Relaxed crystal structures

Na2FeMoO4 (P2/m), relaxed in r2SCAN+U:
{"group": "P2/m", "cell": {"a": 5.408, "b": 3.081, "c": 5.642, "beta": 108.21}, "sites": [["Fe", "1a", 0, 0, 0], ["Mo", "1e", 0.5, 0.5, 0], ["Na", "1f", 0, 0.5, 0.5], ["Na", "1g", 0.5, 0, 0.5], ["O", "2m", 0.7497, 0, 0.2097], ["O", "2n", 0.2261, 0.5, 0.2038]]}

CaFeMoO4 (Pmc21), relaxed in r2SCAN+U:
{"group": "Pmc2_1", "cell": {"a": 3.061, "b": 11.033, "c": 9.374}, "sites": [["Ca", "2a", 0, 0.4043, 0.756], ["Ca", "2b", 0.5, 0.0936, 0.239], ["Fe", "2a", 0, 0.8582, 0.4128], ["Fe", "2a", 0, 0.3686, 0.4348], ["Mo", "2b", 0.5, 0.6507, 0.5826], ["Mo", "2b", 0.5, 0.1397, 0.5608], ["O", "2a", 0, 0.9215, 0.2087], ["O", "2a", 0, 0.2152, 0.1144], ["O", "2a", 0, 0.5313, 0.5226], ["O", "2a", 0, 0.1851, 0.4096], ["O", "2b", 0.5, 0.5801, 0.7989], ["O", "2b", 0.5, 0.2709, 0.8758], ["O", "2b", 0.5, 0.9644, 0.4693], ["O", "2b", 0.5, 0.33, 0.5823]]}

SrFeMoO4 (Pmc21), relaxed in r2SCAN+U:
{"group": "Pmc2_1", "cell": {"a": 3.167, "b": 11.141, "c": 9.562}, "sites": [["Sr", "2a", 0, 0.4039, 0.754], ["Sr", "2b", 0.5, 0.0951, 0.2401], ["Fe", "2a", 0, 0.8575, 0.4147], ["Fe", "2a", 0, 0.3666, 0.4322], ["Mo", "2b", 0.5, 0.6471, 0.578], ["Mo", "2b", 0.5, 0.1415, 0.5625], ["O", "2a", 0, 0.9074, 0.2083], ["O", "2a", 0, 0.2265, 0.1096], ["O", "2a", 0, 0.5315, 0.5196], ["O", "2a", 0, 0.1831, 0.4207], ["O", "2b", 0.5, 0.5911, 0.7965], ["O", "2b", 0.5, 0.2668, 0.881], ["O", "2b", 0.5, 0.964, 0.4733], ["O", "2b", 0.5, 0.3289, 0.5734]]}

Fe2ScMoO6 (R3), relaxed in r2SCAN+U:
{"group": "R3", "cell": {"a": 5.207, "c": 14.081}, "sites": [["Sc", "3a", 0, 0, 0.357], ["Fe", "3a", 0, 0, 0.8541], ["Fe", "3a", 0, 0, 0.6472], ["Mo", "3a", 0, 0, 0.1499], ["O", "9b", 0.3154, -0.0012, 0.2495], ["O", "9b", 0.7072, 0.0013, 0.7491]]}

Fe2GaMoO6 (R3), relaxed in r2SCAN+U:
{"group": "R3", "cell": {"a": 5.143, "c": 13.774}, "sites": [["Ga", "3a", 0, 0, 0.356], ["Fe", "3a", 0, 0, 0.1482], ["Fe", "3a", 0, 0, 0.6465], ["Mo", "3a", 0, 0, 0.8536], ["O", "9b", 0.2882, -0.0128, 0.2557], ["O", "9b", 0.6858, 0.0026, 0.7519]]}

Fe2AlMoO6 (R3), relaxed in r2SCAN+U:
{"group": "R3", "cell": {"a": 5.05, "c": 13.848}, "sites": [["Al", "3a", 0, 0, 0.355], ["Fe", "3a", 0, 0, 0.148], ["Fe", "3a", 0, 0, 0.6498], ["Mo", "3a", 0, 0, 0.8565], ["O", "9b", 0.2911, -0.0033, 0.2636], ["O", "9b", 0.6882, 0.0185, 0.7556]]}

Fe5AlMo2O12 (R3), relaxed in r2SCAN+U:
{"group": "R3", "cell": {"a": 5.1, "c": 27.748}, "sites": [["Al", "3a", 0, 0, 0.1767], ["Fe", "3a", 0, 0, 0.0751], ["Fe", "3a", 0, 0, 0.3239], ["Fe", "3a", 0, 0, 0.5724], ["Fe", "3a", 0, 0, 0.678], ["Fe", "3a", 0, 0, 0.8231], ["Mo", "3a", 0, 0, 0.4278], ["Mo", "3a", 0, 0, 0.9259], ["O", "9b", 0.714, 0.0087, 0.1299], ["O", "9b", 0.7024, 0.0078, 0.6276], ["O", "9b", 0.314, 0.0017, 0.3775], ["O", "9b", 0.3126, -0.0161, 0.8754]]}

Fe2AlMoO6 (R3), relaxed in HSE06:
{"group": "R3", "cell": {"a": 5.018, "c": 13.737}, "sites": [["Al", "3a", 0, 0, 0.355], ["Fe", "3a", 0, 0, 0.1507], ["Fe", "3a", 0, 0, 0.6543], ["Mo", "3a", 0, 0, 0.8534], ["O", "9b", 0.3002, 0.0042, 0.2636], ["O", "9b", 0.6887, 0.0226, 0.7569]]}
